Relaxed structures from a DFT study of Co(CO)2 adsorbed on Co(0001)

They can include metastable forms and reference structures, such as a clean host or a free molecule. Learned potentials proposed many of the starting structures, and made any amorphous part.

A slab (C2Co65O2, net moment 103.5 μB), relaxed in rev-vdW-DF2 with the first 32 atoms held:
69
Lattice="9.913 0 0 -4.9565 8.5849 0 0 0 22.5" pbc="T T F"
Co 0 1.431 6
Co 2.478 1.431 6
Co 4.957 1.431 6
Co 7.435 1.431 6
Co -1.239 3.577 6
Co 1.239 3.577 6
Co 3.717 3.577 6
Co 6.196 3.577 6
Co -2.478 5.723 6
Co 0 5.723 6
Co 2.478 5.723 6
Co 4.957 5.723 6
Co -3.717 7.87 6
Co -1.239 7.87 6
Co 1.239 7.87 6
Co 3.717 7.87 6
Co 1.239 0.715 8.001
Co 3.717 0.715 8.001
Co 6.196 0.715 8.001
Co 8.674 0.715 8.001
Co 0 2.862 8.001
Co 2.478 2.862 8.001
Co 4.957 2.862 8.001
Co 7.435 2.862 8.001
Co -1.239 5.008 8.001
Co 1.239 5.008 8.001
Co 3.717 5.008 8.001
Co 6.196 5.008 8.001
Co -2.478 7.154 8.001
Co 0 7.154 8.001
Co 2.478 7.154 8.001
Co 4.957 7.154 8.001
Co 0.007 1.428 10.038
Co 2.484 1.427 10.035
Co 4.962 1.426 10.033
Co 7.436 1.424 10.037
Co -1.235 3.554 10.004
Co 3.724 3.572 10.031
Co 6.204 3.581 10.035
Co -2.489 5.724 10.026
Co 0.013 5.723 10.022
Co 4.959 5.722 10.035
Co -3.721 7.864 10.037
Co -1.231 7.856 10.034
Co 1.244 7.862 10.031
Co 3.72 7.863 10.044
Co 1.242 3.589 10.053
Co 2.471 5.715 10.052
Co -1.241 4.969 11.933
Co 1.248 0.716 11.973
Co 3.726 0.71 11.97
Co 6.193 0.717 11.974
Co 8.679 0.72 11.975
Co 2.496 2.847 11.967
Co 7.437 2.845 11.965
Co 0.005 2.856 11.976
Co 4.973 2.866 11.968
Co 3.753 5.004 11.966
Co -2.48 7.181 12.023
Co 0.019 7.188 12.02
Co 2.49 7.164 11.985
Co 4.954 7.164 11.982
Co 1.296 4.99 12.121
Co 6.19 5.003 12.073
C -2.463 5.686 13.279
Co -0.197 5.695 13.844
C 1.62 5.16 13.918
O -2.039 5.798 14.458
O 2.294 5.06 14.888

A slab (C2Co65O2, net moment 103.3 μB), relaxed in rev-vdW-DF2 with the first 32 atoms held:
69
Lattice="9.913 0 0 -4.9565 8.5849 0 0 0 22.5" pbc="T T F"
Co 0 1.431 6
Co 2.478 1.431 6
Co 4.957 1.431 6
Co 7.435 1.431 6
Co -1.239 3.577 6
Co 1.239 3.577 6
Co 3.717 3.577 6
Co 6.196 3.577 6
Co -2.478 5.723 6
Co 0 5.723 6
Co 2.478 5.723 6
Co 4.957 5.723 6
Co -3.717 7.87 6
Co -1.239 7.87 6
Co 1.239 7.87 6
Co 3.717 7.87 6
Co 1.239 0.715 8.001
Co 3.717 0.715 8.001
Co 6.196 0.715 8.001
Co 8.674 0.715 8.001
Co 0 2.862 8.001
Co 2.478 2.862 8.001
Co 4.957 2.862 8.001
Co 7.435 2.862 8.001
Co -1.239 5.008 8.001
Co 1.239 5.008 8.001
Co 3.717 5.008 8.001
Co 6.196 5.008 8.001
Co -2.478 7.154 8.001
Co 0 7.154 8.001
Co 2.478 7.154 8.001
Co 4.957 7.154 8.001
Co 0.001 1.43 10.043
Co 2.482 1.435 10.037
Co 4.963 1.439 10.048
Co 7.439 1.429 10.036
Co -1.231 3.583 10.042
Co 1.245 3.552 9.998
Co 6.192 3.568 10.048
Co -2.479 5.728 10.032
Co -0.024 5.737 10.004
Co 2.503 5.732 9.998
Co 4.956 5.718 10.037
Co -3.718 7.87 10.042
Co -1.243 7.868 10.032
Co 1.238 7.86 10.042
Co 3.719 7.869 10.043
Co 3.724 3.573 10.065
Co 1.234 5.011 11.866
Co 1.244 0.719 11.98
Co 3.717 0.69 11.959
Co 6.208 0.687 11.966
Co 8.676 0.715 11.979
Co 0.016 2.848 11.986
Co 5 2.837 12.047
Co 7.465 2.866 11.966
Co 6.219 5.022 11.958
Co 2.499 7.147 11.987
Co 4.957 7.149 11.98
Co -2.492 7.163 11.981
Co 2.473 2.851 12.061
Co -1.248 5.004 12.056
Co 3.726 5.02 12.059
Co -0.001 7.165 12.056
C 0.073 5.682 13.269
C 3.639 3.632 13.523
Co 2.076 4.533 13.869
O 4.567 3.093 14.136
O 0.468 5.455 14.444

A slab (C2Co65O2, net moment 103.6 μB), relaxed in rev-vdW-DF2 with the first 32 atoms held:
69
Lattice="9.913 0 0 -4.9565 8.5849 0 0 0 22.5" pbc="T T F"
Co 0 1.431 6
Co 2.478 1.431 6
Co 4.957 1.431 6
Co 7.435 1.431 6
Co -1.239 3.577 6
Co 1.239 3.577 6
Co 3.717 3.577 6
Co 6.196 3.577 6
Co -2.478 5.723 6
Co 0 5.723 6
Co 2.478 5.723 6
Co 4.957 5.723 6
Co -3.717 7.87 6
Co -1.239 7.87 6
Co 1.239 7.87 6
Co 3.717 7.87 6
Co 1.239 0.715 8.001
Co 3.717 0.715 8.001
Co 6.196 0.715 8.001
Co 8.674 0.715 8.001
Co 0 2.862 8.001
Co 2.478 2.862 8.001
Co 4.957 2.862 8.001
Co 7.435 2.862 8.001
Co -1.239 5.008 8.001
Co 1.239 5.008 8.001
Co 3.717 5.008 8.001
Co 6.196 5.008 8.001
Co -2.478 7.154 8.001
Co 0 7.154 8.001
Co 2.478 7.154 8.001
Co 4.957 7.154 8.001
Co -0.001 1.415 10.038
Co 2.481 1.426 10.03
Co 4.963 1.433 10.024
Co 7.451 1.432 10.039
Co -1.255 3.596 9.992
Co 1.24 3.578 10.034
Co 3.74 3.605 10.015
Co 6.201 3.581 10.031
Co -2.477 5.736 10.04
Co 0.014 5.715 10.046
Co 4.96 5.731 10.036
Co -1.233 7.865 10.038
Co 1.245 7.87 10.032
Co 3.723 7.869 10.036
Co 2.477 5.712 10.065
Co -3.717 7.881 10.054
Co 2.592 2.828 11.947
Co -0.105 2.872 11.932
Co 3.733 0.694 11.968
Co 6.209 0.712 11.967
Co 4.984 2.847 11.964
Co 7.416 2.871 11.962
Co -1.246 5.018 11.969
Co 6.188 5.012 11.972
Co 0.016 7.133 11.975
Co 4.955 7.143 11.981
Co -2.481 7.171 11.982
Co 2.479 7.162 11.973
Co 1.25 0.744 12.087
Co 8.662 0.703 12.07
Co 1.244 4.97 12.092
Co 3.713 5.014 12.076
C -0.078 1.419 13.408
C 2.588 4.322 13.446
Co 1.229 2.903 13.77
O -0.024 1.546 14.646
O 2.522 4.201 14.68

A slab (C2Co65O2, net moment 103.3 μB), relaxed in rev-vdW-DF2 with the first 32 atoms held:
69
Lattice="9.913 0 0 -4.9565 8.5849 0 0 0 22.5" pbc="T T F"
Co 0 1.431 6
Co 2.478 1.431 6
Co 4.957 1.431 6
Co 7.435 1.431 6
Co -1.239 3.577 6
Co 1.239 3.577 6
Co 3.717 3.577 6
Co 6.196 3.577 6
Co -2.478 5.723 6
Co 0 5.723 6
Co 2.478 5.723 6
Co 4.957 5.723 6
Co -3.717 7.87 6
Co -1.239 7.87 6
Co 1.239 7.87 6
Co 3.717 7.87 6
Co 1.239 0.715 8.001
Co 3.717 0.715 8.001
Co 6.196 0.715 8.001
Co 8.674 0.715 8.001
Co 0 2.862 8.001
Co 2.478 2.862 8.001
Co 4.957 2.862 8.001
Co 7.435 2.862 8.001
Co -1.239 5.008 8.001
Co 1.239 5.008 8.001
Co 3.717 5.008 8.001
Co 6.196 5.008 8.001
Co -2.478 7.154 8.001
Co 0 7.154 8.001
Co 2.478 7.154 8.001
Co 4.957 7.154 8.001
Co 0.005 1.425 10.043
Co 2.482 1.425 10.043
Co 4.941 1.44 9.998
Co 7.459 1.44 10
Co -1.239 3.571 10.036
Co 1.243 3.571 10.04
Co 3.726 3.572 10.036
Co -2.483 5.715 10.049
Co 0.007 5.715 10.032
Co 2.48 5.713 10.034
Co 4.971 5.715 10.048
Co 1.244 7.835 10.003
Co -3.712 7.867 10.035
Co -1.227 7.867 10.043
Co 3.714 7.865 10.042
Co 6.2 3.577 10.065
Co 6.199 0.705 11.865
Co 1.243 0.711 11.98
Co 3.715 0.734 11.986
Co 8.682 0.73 11.986
Co -0.003 2.859 11.979
Co 2.484 2.861 11.978
Co -1.213 5.014 11.96
Co 1.241 4.989 11.981
Co 3.697 5.016 11.96
Co 6.198 5.052 12.048
Co -2.457 7.173 11.966
Co 4.94 7.173 11.966
Co 4.943 2.86 12.062
Co 7.45 2.855 12.063
Co -0.006 7.143 12.059
Co 2.488 7.144 12.057
C 1.245 7.951 13.27
C 6.179 3.491 13.522
Co 6.177 1.682 13.865
O 6.194 4.552 14.153
O 1.234 8.414 14.442
